Relaxed structures from a DFT study of the etch step (*O)3SiH + HF(g) → (*O)3SiF + H2(g) (HF replacing H) on α-cristobalite SiO2(101) with 4.9 Si-H per nm²

They can include metastable forms, forms that only their symmetry keeps from distorting, and reference structures, such as a clean host or a free molecule. Many lattices were held, and may come from another functional. Learned potentials proposed many of the starting structures, and made any amorphous part.

A slab (1 F, 17 H, 56 O and 32 Si atoms), relaxed in r2SCAN+rVV10 with the first 40 atoms held:
106
Lattice="12.8567 0 0 -2.0524 12.6918 0 0 0 22.5" pbc="T T F"
H 7.08 2.814 6
H 3.353 5.987 6
H -0.375 9.16 6
H 8.755 12.333 6
H 1.73 0.184 6.474
H 10.859 3.357 6.474
H 7.132 6.53 6.474
H 3.405 9.703 6.474
O 5.86 1.102 7.332
O 2.133 4.275 7.332
O 11.262 7.448 7.332
O 7.535 10.621 7.332
Si 6.589 2.542 7.355
Si 2.862 5.715 7.355
Si -0.866 8.888 7.355
Si 8.264 12.061 7.355
Si 2.254 0.295 7.843
O 9.267 0.518 7.774
Si 11.383 3.467 7.843
O 5.539 3.691 7.774
Si 7.656 6.64 7.843
O 1.812 6.864 7.774
Si 3.929 9.813 7.843
O 10.941 10.037 7.774
O 0 2.816 7.898
O 9.129 5.989 7.898
O 5.402 9.162 7.898
O 1.675 12.335 7.898
Si 5.232 0.017 8.345
O 2.383 1.84 8.29
Si 1.505 3.19 8.345
O 11.512 5.013 8.29
Si 10.634 6.363 8.345
O 7.785 8.186 8.29
Si 6.907 9.536 8.345
O 4.058 11.358 8.29
O 7.806 2.577 8.414
O 4.078 5.75 8.414
O 0.351 8.923 8.414
O 9.481 12.096 8.414
Si 9.104 1.721 8.843
Si 5.376 4.893 8.845
Si 1.65 8.064 8.847
Si 10.779 11.238 8.845
O 10.409 2.674 8.867
O 6.681 5.846 8.867
O 2.954 9.02 8.866
O -0.773 12.192 8.867
O 5.268 0.644 9.837
O 1.538 3.816 9.836
O 10.669 6.99 9.835
O 6.939 10.16 9.838
O 8.9 1.127 10.33
O 5.167 4.293 10.327
O 1.451 7.463 10.329
O 10.566 10.646 10.329
Si 4.682 0.368 11.314
O 0.214 2.118 11.321
Si 0.969 3.548 11.321
O 9.336 5.29 11.311
Si 10.097 6.717 11.318
O 5.614 8.451 11.318
Si 6.373 9.875 11.321
O 1.875 11.634 11.306
O 3.652 1.539 11.725
O -0.068 4.716 11.726
O 9.059 7.887 11.721
O 5.33 11.044 11.733
Si 9.508 1.293 11.818
Si 5.773 4.451 11.817
Si 2.05 7.633 11.823
Si -1.683 10.802 11.819
O 10.969 0.617 11.912
O 7.24 3.777 11.897
O 3.513 6.957 11.918
O -0.221 10.125 11.898
O 9.653 2.845 12.244
O 5.926 6.004 12.238
O 2.198 9.192 12.219
O -1.529 12.357 12.24
Si 12.483 1.009 12.346
Si 8.745 4.185 12.338
Si 1.289 10.524 12.337
O 5.882 0.386 12.405
O 2.169 3.575 12.404
O 11.291 6.74 12.407
Si 5.025 7.347 12.353
O 7.565 9.91 12.412
O 8.506 0.529 12.832
Si 3.485 2.725 12.824
O 4.785 3.688 12.838
Si -0.24 5.902 12.825
O 1.048 6.88 12.838
Si 8.89 9.068 12.825
O 10.178 10.047 12.839
Si 5.164 12.254 12.792
H 12.529 1.521 13.722
H 8.784 4.702 13.712
H 5.09 7.861 13.726
H 1.33 11.05 13.707
H 3.307 2.176 14.17
H -0.415 5.353 14.172
H 8.718 8.516 14.171
H 5.003 11.724 14.161
H 4.088 10.445 14.828
F 3.549 9.74 15.098

A slab (1 F, 17 H, 56 O and 32 Si atoms), relaxed in r2SCAN+rVV10 with the first 40 atoms held:
106
Lattice="12.8567 0 0 -2.0524 12.6918 0 0 0 22.5" pbc="T T F"
H 7.08 2.814 6
H 3.353 5.987 6
H -0.375 9.16 6
H 8.755 12.333 6
H 1.73 0.184 6.474
H 10.859 3.357 6.474
H 7.132 6.53 6.474
H 3.405 9.703 6.474
O 5.86 1.102 7.332
O 2.133 4.275 7.332
O 11.262 7.448 7.332
O 7.535 10.621 7.332
Si 6.589 2.542 7.355
Si 2.862 5.715 7.355
Si -0.866 8.888 7.355
Si 8.264 12.061 7.355
Si 2.254 0.295 7.843
O 9.267 0.518 7.774
Si 11.383 3.467 7.843
O 5.539 3.691 7.774
Si 7.656 6.64 7.843
O 1.812 6.864 7.774
Si 3.929 9.813 7.843
O 10.941 10.037 7.774
O 0 2.816 7.898
O 9.129 5.989 7.898
O 5.402 9.162 7.898
O 1.675 12.335 7.898
Si 5.232 0.017 8.345
O 2.383 1.84 8.29
Si 1.505 3.19 8.345
O 11.512 5.013 8.29
Si 10.634 6.363 8.345
O 7.785 8.186 8.29
Si 6.907 9.536 8.345
O 4.058 11.358 8.29
O 7.806 2.577 8.414
O 4.078 5.75 8.414
O 0.351 8.923 8.414
O 9.481 12.096 8.414
Si 9.104 1.72 8.845
Si 5.377 4.893 8.845
Si 1.649 8.065 8.846
Si 10.779 11.238 8.845
O 10.409 2.673 8.867
O 6.681 5.846 8.867
O 2.954 9.02 8.866
O -0.773 12.193 8.867
O 5.263 0.643 9.836
O 1.54 3.817 9.835
O 10.666 6.988 9.836
O 6.939 10.161 9.836
O 8.899 1.13 10.332
O 5.17 4.299 10.33
O 1.444 7.47 10.33
O 10.573 10.644 10.329
Si 4.69 0.371 11.318
O 0.219 2.114 11.318
Si 0.97 3.546 11.32
O 9.341 5.283 11.318
Si 10.095 6.714 11.32
O 5.613 8.457 11.32
Si 6.373 9.881 11.32
O 1.891 11.631 11.325
O 3.655 1.537 11.73
O -0.071 4.711 11.724
O 9.057 7.882 11.727
O 5.329 11.05 11.719
Si 9.508 1.287 11.822
Si 5.773 4.458 11.821
Si 2.046 7.629 11.822
Si -1.679 10.8 11.82
O 10.972 0.617 11.906
O 7.239 3.784 11.907
O 3.511 6.955 11.907
O -0.213 10.129 11.904
O 5.923 6.01 12.247
O 2.198 9.182 12.244
O -1.527 12.355 12.242
Si 12.484 1.007 12.343
O 9.646 2.837 12.257
Si 8.747 4.182 12.349
Si 5.019 7.352 12.349
O 5.899 0.404 12.395
O 2.168 3.573 12.405
O 11.294 6.741 12.406
O 7.571 9.917 12.403
Si 1.295 10.523 12.35
O 8.517 0.508 12.832
Si 3.485 2.726 12.826
O 4.783 3.693 12.84
Si -0.242 5.897 12.823
O 1.051 6.869 12.839
Si 8.889 9.07 12.825
O 10.184 10.041 12.838
Si 5.167 12.256 12.776
H 12.53 1.522 13.719
H 8.79 4.707 13.72
H 5.064 7.869 13.723
H 1.336 11.038 13.725
H 3.309 2.18 14.174
H -0.417 5.347 14.17
H 8.711 8.524 14.172
F 4.965 11.659 14.221
H 6.681 2.496 14.536
H 7.133 2.183 15.04

A slab (1 F, 17 H, 56 O and 32 Si atoms), relaxed in r2SCAN+rVV10 with the first 40 atoms held:
106
Lattice="12.8567 0 0 -2.0524 12.6918 0 0 0 22.5" pbc="T T F"
H 7.08 2.814 6
H 3.353 5.987 6
H -0.375 9.16 6
H 8.755 12.333 6
H 1.73 0.184 6.474
H 10.859 3.357 6.474
H 7.132 6.53 6.474
H 3.405 9.703 6.474
O 5.86 1.102 7.332
O 2.133 4.275 7.332
O 11.262 7.448 7.332
O 7.535 10.621 7.332
Si 6.589 2.542 7.355
Si 2.862 5.715 7.355
Si -0.866 8.888 7.355
Si 8.264 12.061 7.355
Si 2.254 0.295 7.843
O 9.267 0.518 7.774
Si 11.383 3.467 7.843
O 5.539 3.691 7.774
Si 7.656 6.64 7.843
O 1.812 6.864 7.774
Si 3.929 9.813 7.843
O 10.941 10.037 7.774
O 0 2.816 7.898
O 9.129 5.989 7.898
O 5.402 9.162 7.898
O 1.675 12.335 7.898
Si 5.232 0.017 8.345
O 2.383 1.84 8.29
Si 1.505 3.19 8.345
O 11.512 5.013 8.29
Si 10.634 6.363 8.345
O 7.785 8.186 8.29
Si 6.907 9.536 8.345
O 4.058 11.358 8.29
O 7.806 2.577 8.414
O 4.078 5.75 8.414
O 0.351 8.923 8.414
O 9.481 12.096 8.414
Si 9.102 1.72 8.842
Si 5.376 4.892 8.846
Si 1.649 8.065 8.846
Si 10.78 11.238 8.846
O 10.409 2.671 8.87
O 6.682 5.846 8.867
O 2.954 9.021 8.867
O -0.772 12.193 8.866
O 5.269 0.649 9.833
O 1.547 3.82 9.833
O 10.662 6.988 9.837
O 6.949 10.167 9.832
O 8.882 1.125 10.331
O 5.173 4.295 10.332
O 1.451 7.468 10.331
O 10.58 10.644 10.331
Si 4.767 0.361 11.336
O 0.317 2.061 11.323
Si 1.018 3.515 11.326
O 9.413 5.234 11.321
Si 10.129 6.686 11.331
O 5.684 8.415 11.311
Si 6.419 9.853 11.321
O 2.012 11.6 11.371
O 11.031 0.619 11.805
Si 9.556 1.257 11.789
O 3.708 1.491 11.787
Si 5.805 4.434 11.814
O -0.048 4.646 11.763
Si 2.08 7.597 11.814
O 9.067 7.815 11.78
O -0.151 10.132 11.835
Si -1.637 10.767 11.812
O 5.353 10.991 11.754
O 7.275 3.766 11.859
O 3.554 6.936 11.861
Si 12.524 0.974 12.338
O 9.653 2.789 12.283
Si 8.773 4.151 12.34
O 5.956 5.981 12.258
Si 5.056 7.324 12.332
O 2.229 9.142 12.27
Si 1.342 10.495 12.35
O -1.505 12.31 12.274
O 6.025 0.435 12.359
O 2.239 3.57 12.385
O 11.352 6.722 12.387
O 7.636 9.906 12.379
O 8.654 0.389 12.841
Si 3.532 2.71 12.847
O 4.843 3.658 12.849
Si -0.204 5.861 12.831
O 1.109 6.808 12.832
Si 8.933 9.043 12.845
O 10.271 9.947 12.82
Si 5.219 12.204 12.817
H 12.51 1.509 13.703
H 8.786 4.675 13.713
H 5.071 7.852 13.703
H 1.331 10.995 13.731
H 7.81 12.3 13.941
H 3.329 2.201 14.205
H -0.395 5.346 14.189
H 8.728 8.537 14.203
H 5.017 11.708 14.18
F 8.495 11.96 14.484

A slab (1 F, 17 H, 56 O and 32 Si atoms), relaxed in r2SCAN+rVV10 with the first 40 atoms held:
106
Lattice="12.8567 0 0 -2.0524 12.6918 0 0 0 22.5" pbc="T T F"
H 7.08 2.814 6
H 3.353 5.987 6
H -0.375 9.16 6
H 8.755 12.333 6
H 1.73 0.184 6.474
H 10.859 3.357 6.474
H 7.132 6.53 6.474
H 3.405 9.703 6.474
O 5.86 1.102 7.332
O 2.133 4.275 7.332
O 11.262 7.448 7.332
O 7.535 10.621 7.332
Si 6.589 2.542 7.355
Si 2.862 5.715 7.355
Si -0.866 8.888 7.355
Si 8.264 12.061 7.355
Si 2.254 0.295 7.843
O 9.267 0.518 7.774
Si 11.383 3.467 7.843
O 5.539 3.691 7.774
Si 7.656 6.64 7.843
O 1.812 6.864 7.774
Si 3.929 9.813 7.843
O 10.941 10.037 7.774
O 0 2.816 7.898
O 9.129 5.989 7.898
O 5.402 9.162 7.898
O 1.675 12.335 7.898
Si 5.232 0.017 8.345
O 2.383 1.84 8.29
Si 1.505 3.19 8.345
O 11.512 5.013 8.29
Si 10.634 6.363 8.345
O 7.785 8.186 8.29
Si 6.907 9.536 8.345
O 4.058 11.358 8.29
O 7.806 2.577 8.414
O 4.078 5.75 8.414
O 0.351 8.923 8.414
O 9.481 12.096 8.414
Si 9.103 1.721 8.843
Si 5.377 4.893 8.847
Si 1.649 8.066 8.845
Si 10.779 11.238 8.845
O 10.41 2.671 8.868
O 6.681 5.848 8.865
O 2.954 9.02 8.866
O -0.773 12.192 8.867
O 5.264 0.646 9.835
O 1.535 3.811 9.838
O 10.672 6.997 9.832
O 6.95 10.158 9.836
O 8.894 1.127 10.332
O 5.179 4.299 10.332
O 1.441 7.474 10.33
O 10.567 10.647 10.33
Si 4.685 0.382 11.316
O 0.195 2.122 11.325
Si 0.96 3.548 11.322
O 9.333 5.293 11.292
Si 10.092 6.72 11.311
O 5.592 8.49 11.335
Si 6.381 9.899 11.321
O 1.88 11.644 11.319
O 3.655 1.554 11.723
O -0.074 4.722 11.718
O 9.055 7.89 11.716
O 5.371 11.102 11.704
Si 9.505 1.316 11.812
Si 5.775 4.47 11.827
Si 2.039 7.637 11.823
Si -1.687 10.806 11.821
O 10.953 0.618 11.925
O 7.241 3.801 11.924
O 3.505 6.966 11.912
O -0.219 10.139 11.903
O 9.653 2.863 12.24
O 5.922 6.03 12.23
O 2.192 9.193 12.239
O -1.543 12.361 12.244
Si 1.289 10.534 12.343
O 5.887 0.405 12.402
Si 12.47 1.013 12.354
O 2.155 3.572 12.41
Si 8.749 4.211 12.355
O 11.285 6.744 12.403
Si 5.013 7.364 12.351
O 7.572 9.92 12.413
Si 3.483 2.738 12.826
O 4.768 3.718 12.837
Si -0.249 5.903 12.821
O 1.041 6.882 12.838
Si 8.891 9.066 12.825
O 10.182 10.042 12.841
Si 5.152 12.258 12.814
O 8.483 0.59 12.862
H 12.517 1.525 13.73
H 8.828 4.764 13.709
H 5.059 7.868 13.73
H 1.333 11.05 13.718
H 8.217 1.678 14.199
H 3.31 2.184 14.171
H -0.42 5.351 14.167
H 8.714 8.514 14.169
H 4.999 11.707 14.162
F 7.994 2.339 14.826

A slab (1 F, 17 H, 56 O and 32 Si atoms), relaxed in r2SCAN+rVV10 with the first 40 atoms held:
106
Lattice="12.8567 0 0 -2.0524 12.6918 0 0 0 22.5" pbc="T T F"
H 7.08 2.814 6
H 3.353 5.987 6
H -0.375 9.16 6
H 8.755 12.333 6
H 1.73 0.184 6.474
H 10.859 3.357 6.474
H 7.132 6.53 6.474
H 3.405 9.703 6.474
O 5.86 1.102 7.332
O 2.133 4.275 7.332
O 11.262 7.448 7.332
O 7.535 10.621 7.332
Si 6.589 2.542 7.355
Si 2.862 5.715 7.355
Si -0.866 8.888 7.355
Si 8.264 12.061 7.355
Si 2.254 0.295 7.843
O 9.267 0.518 7.774
Si 11.383 3.467 7.843
O 5.539 3.691 7.774
Si 7.656 6.64 7.843
O 1.812 6.864 7.774
Si 3.929 9.813 7.843
O 10.941 10.037 7.774
O 0 2.816 7.898
O 9.129 5.989 7.898
O 5.402 9.162 7.898
O 1.675 12.335 7.898
Si 5.232 0.017 8.345
O 2.383 1.84 8.29
Si 1.505 3.19 8.345
O 11.512 5.013 8.29
Si 10.634 6.363 8.345
O 7.785 8.186 8.29
Si 6.907 9.536 8.345
O 4.058 11.358 8.29
O 7.806 2.577 8.414
O 4.078 5.75 8.414
O 0.351 8.923 8.414
O 9.481 12.096 8.414
Si 9.104 1.72 8.844
Si 5.376 4.893 8.845
Si 1.649 8.065 8.845
Si 10.779 11.238 8.846
O 10.409 2.673 8.868
O 6.682 5.846 8.867
O 2.954 9.02 8.867
O -0.773 12.192 8.867
O 5.264 0.641 9.838
O 1.538 3.816 9.835
O 10.67 6.989 9.835
O 6.939 10.162 9.835
O 8.899 1.127 10.33
O 5.169 4.298 10.33
O 1.444 7.472 10.33
O 10.571 10.645 10.331
Si 4.687 0.366 11.318
O 0.221 2.111 11.32
Si 0.97 3.544 11.32
O 9.344 5.289 11.318
Si 10.098 6.721 11.32
O 5.622 8.45 11.319
Si 6.381 9.876 11.32
O 1.888 11.626 11.319
O 3.653 1.531 11.731
O -0.072 4.707 11.728
O 9.062 7.89 11.72
O 5.333 11.042 11.728
Si 9.511 1.289 11.817
Si 5.776 4.452 11.821
Si 2.049 7.626 11.822
Si -1.683 10.798 11.824
O 10.973 0.615 11.904
O 7.243 3.782 11.899
O 3.515 6.956 11.903
O -0.217 10.125 11.902
O 9.653 2.84 12.247
O 5.923 6.004 12.25
O 2.197 9.18 12.248
O -1.527 12.352 12.244
Si 12.485 1.004 12.345
Si 8.749 4.183 12.342
Si 5.024 7.348 12.349
Si 1.291 10.519 12.344
O 5.893 0.391 12.403
O 2.172 3.574 12.402
O 11.299 6.744 12.403
O 7.575 9.916 12.403
O 8.515 0.52 12.833
Si 3.486 2.723 12.825
O 4.787 3.684 12.838
Si -0.241 5.895 12.824
O 1.056 6.862 12.838
Si 8.89 9.064 12.836
O 10.183 10.04 12.843
Si 5.169 12.249 12.791
H 12.527 1.52 13.72
H 8.788 4.697 13.718
H 5.065 7.869 13.721
H 1.334 11.04 13.717
H 3.305 2.179 14.173
H -0.419 5.349 14.171
H 8.721 8.498 14.172
H 4.993 11.71 14.155
H 6.222 10.74 15.003
F 6.79 10.125 15.401

A slab (1 F, 17 H, 56 O and 32 Si atoms), relaxed in r2SCAN+rVV10 with the first 40 atoms held:
106
Lattice="12.8567 0 0 -2.0524 12.6918 0 0 0 22.5" pbc="T T F"
H 7.08 2.814 6
H 3.353 5.987 6
H -0.375 9.16 6
H 8.755 12.333 6
H 1.73 0.184 6.474
H 10.859 3.357 6.474
H 7.132 6.53 6.474
H 3.405 9.703 6.474
O 5.86 1.102 7.332
O 2.133 4.275 7.332
O 11.262 7.448 7.332
O 7.535 10.621 7.332
Si 6.589 2.542 7.355
Si 2.862 5.715 7.355
Si -0.866 8.888 7.355
Si 8.264 12.061 7.355
Si 2.254 0.295 7.843
O 9.267 0.518 7.774
Si 11.383 3.467 7.843
O 5.539 3.691 7.774
Si 7.656 6.64 7.843
O 1.812 6.864 7.774
Si 3.929 9.813 7.843
O 10.941 10.037 7.774
O 0 2.816 7.898
O 9.129 5.989 7.898
O 5.402 9.162 7.898
O 1.675 12.335 7.898
Si 5.232 0.017 8.345
O 2.383 1.84 8.29
Si 1.505 3.19 8.345
O 11.512 5.013 8.29
Si 10.634 6.363 8.345
O 7.785 8.186 8.29
Si 6.907 9.536 8.345
O 4.058 11.358 8.29
O 7.806 2.577 8.414
O 4.078 5.75 8.414
O 0.351 8.923 8.414
O 9.481 12.096 8.414
Si 9.104 1.721 8.843
Si 5.376 4.893 8.845
Si 1.65 8.064 8.846
Si 10.779 11.238 8.845
O 10.409 2.674 8.867
O 6.681 5.846 8.867
O 2.954 9.02 8.866
O -0.773 12.192 8.867
O 5.268 0.643 9.837
O 1.539 3.816 9.835
O 10.669 6.99 9.835
O 6.936 10.161 9.838
O 8.899 1.127 10.329
O 5.168 4.293 10.327
O 1.451 7.459 10.326
O 10.569 10.646 10.33
Si 4.682 0.369 11.314
O 0.214 2.118 11.321
Si 0.968 3.549 11.32
O 9.334 5.292 11.312
Si 10.095 6.719 11.318
O 5.611 8.453 11.317
Si 6.37 9.877 11.321
O 1.873 11.635 11.308
O 3.653 1.54 11.723
O -0.07 4.715 11.725
O 9.058 7.889 11.721
O 5.327 11.045 11.735
Si 9.509 1.294 11.816
Si 5.774 4.451 11.817
Si 2.049 7.631 11.821
Si -1.683 10.803 11.821
O 10.969 0.617 11.909
O 7.239 3.776 11.898
O 3.513 6.955 11.92
O -0.221 10.126 11.905
O 9.654 2.846 12.243
O 5.928 6.004 12.236
O 2.197 9.19 12.211
O -1.529 12.358 12.24
Si 12.481 1.009 12.345
Si 8.745 4.185 12.338
Si 1.29 10.523 12.338
O 5.882 0.387 12.406
O 2.168 3.575 12.404
O 11.289 6.74 12.407
Si 5.025 7.346 12.353
O 7.564 9.913 12.41
O 8.506 0.532 12.83
Si 3.484 2.726 12.823
O 4.783 3.69 12.838
Si -0.242 5.902 12.824
O 1.046 6.879 12.835
Si 8.888 9.07 12.824
O 10.175 10.049 12.84
Si 5.165 12.257 12.794
H 12.526 1.522 13.721
H 8.783 4.702 13.713
H 5.091 7.857 13.726
H 1.338 11.044 13.71
H 3.308 2.176 14.169
H -0.417 5.353 14.171
H 8.714 8.521 14.171
H 5.013 11.732 14.165
H 4.08 10.418 14.769
F 3.534 9.71 15.018
